Relaxed surfaces of SrHfSiO5 (C2/c)

Miller indices refer to the conventional cell with roughly a = 6.8 Å, b = 9.0 Å, c = 7.3 Å, beta = 114.0°. A slab's termination, or an adsorbate's site, needn't be the most stable one. Unless it was free, the lattice is the bulk crystal's, which may come from another functional.

A (100) slab (8 Hf, 40 O, 8 Si and 8 Sr atoms), relaxed in r2SCAN+rVV10:
64
Lattice="7.3983 0 0 0 9.126 0 0 0 27.0548" pbc="T T F"
O 4.626 0.789 7.876
O 0.927 8.337 7.876
O 6.822 2.502 8.322
O 3.123 6.624 8.322
O 1.955 3.923 8.382
O 5.654 5.203 8.382
Sr 2.132 1.352 8.48
Sr 5.831 7.774 8.48
Si 5.478 1.711 8.872
Hf 0.036 4.336 8.924
Hf 3.735 4.79 8.924
Si 1.779 7.415 8.872
O 4.431 2.852 9.487
O 0.732 6.274 9.487
O 6.082 0.67 10.012
O 2.382 8.456 10.012
O 7.286 3.873 10.839
O 3.587 5.253 10.839
O 1.704 1.933 11.249
O 5.403 7.193 11.249
Hf 2.293 0.011 11.92
Hf 5.992 9.115 11.92
Si 0.537 2.837 11.967
Sr 4.114 3.061 12.024
Sr 0.415 6.065 12.024
Si 4.236 6.289 11.967
O 4.153 0.706 12.126
O 0.454 8.42 12.126
O 6.705 1.926 12.538
O 3.006 7.2 12.538
O 1.223 3.833 13.062
O 4.922 5.293 13.062
O 2.088 0.73 13.993
O 5.787 8.396 13.993
O 4.003 2.637 14.516
O 0.304 6.489 14.516
O 6.556 3.857 14.929
O 2.857 5.269 14.929
Sr 6.595 1.502 15.031
Sr 2.896 7.624 15.031
Si 2.773 1.726 15.088
Hf 1.017 4.552 15.135
Hf 4.716 4.574 15.135
Si 6.473 7.4 15.088
O 1.606 2.63 15.806
O 5.305 6.496 15.806
O 3.423 0.69 16.215
O 7.122 8.436 16.215
O 4.627 3.893 17.043
O 0.928 5.233 17.043
O 6.277 1.711 17.568
O 2.578 7.415 17.568
Hf 3.275 0.227 18.131
Hf 6.974 8.899 18.131
Si 5.231 2.852 18.183
Si 1.531 6.274 18.183
Sr 1.178 3.211 18.575
Sr 4.878 5.915 18.575
O 1.355 0.64 18.673
O 3.886 2.061 18.733
O 0.187 7.065 18.733
O 5.054 8.486 18.673
O 6.082 3.774 19.178
O 2.383 5.352 19.178
